Relaxed surfaces of CdZn2Ni3Al12 (P4/mmm)

Miller indices refer to the conventional cell with roughly a = 4.1 Å, c = 18.1 Å. A slab's termination, or an adsorbate's site, needn't be the most stable one. Unless it was free, the lattice is the bulk crystal's, which may come from another functional.

A (001) slab (24 Al, 2 Cd, 6 Ni and 4 Zn atoms), relaxed in PBEsol with the first 18 atoms held:
36
Lattice="5.7011 0 0 0 5.7011 0 0 0 30.7371" pbc="T T F"
Zn 2.851 0 11.472
Zn 0 2.851 11.472
Al 1.425 1.425 13.058
Al 4.276 1.425 13.058
Al 1.425 4.276 13.058
Al 4.276 4.276 13.058
Ni 0 0 14.415
Ni 2.851 2.851 14.415
Al 1.425 1.425 15.772
Al 4.276 1.425 15.772
Al 1.425 4.276 15.772
Al 4.276 4.276 15.772
Zn 2.851 0 17.358
Zn 0 2.851 17.358
Al 1.425 1.425 18.943
Al 4.276 1.425 18.943
Al 1.425 4.276 18.943
Al 4.276 4.276 18.943
Al 1.836 1.015 7.294
Al 4.686 1.836 7.294
Al 1.015 3.866 7.294
Al 3.866 4.686 7.294
Ni 0 0 8.449
Ni 2.851 2.851 8.449
Al 4.246 1.395 9.892
Al 1.395 1.455 9.892
Al 4.306 4.246 9.892
Al 1.455 4.306 9.892
Ni 0 0 20.336
Ni 2.851 2.851 20.336
Al 1.425 1.425 21.663
Al 4.276 1.425 21.663
Al 1.425 4.276 21.663
Al 4.276 4.276 21.663
Cd 2.851 0 23.613
Cd 0 2.851 23.613

A (001) slab (24 Al, 2 Cd, 6 Ni and 4 Zn atoms), relaxed in PBEsol:
36
Lattice="4.0313 0 0 0 8.0626 0 0 0 32.6438" pbc="T T F"
Cd 2.016 2.016 7.237
Al 0 2.016 9.08
Al 2.016 4.199 9.053
Al 0 6.047 9.087
Al 2.016 7.895 9.053
Ni 0 4.035 10.383
Ni 0 8.059 10.383
Al 2.016 0.003 11.761
Al 0 2.016 11.777
Al 2.016 4.028 11.761
Al 0 6.047 11.787
Zn 2.016 2.016 13.361
Zn 2.016 6.047 13.362
Al 0 2.016 14.96
Al 2.016 4.035 14.958
Al 0 6.047 14.954
Al 2.016 8.059 14.958
Ni 0 0 16.322
Ni 0 4.031 16.322
Al 2.016 0.004 17.686
Al 0 2.016 17.69
Al 2.016 4.027 17.686
Al 0 6.047 17.684
Zn 2.016 2.016 19.281
Zn 2.016 6.047 19.283
Al 0 2.016 20.857
Al 2.016 4.034 20.883
Al 0 6.047 20.866
Al 2.016 8.06 20.883
Ni 0 0.004 22.261
Ni 0 4.027 22.261
Al 2.016 0.167 23.591
Al 0 2.016 23.556
Al 2.016 3.864 23.591
Al 0 6.047 23.564
Cd 2.016 6.047 25.407
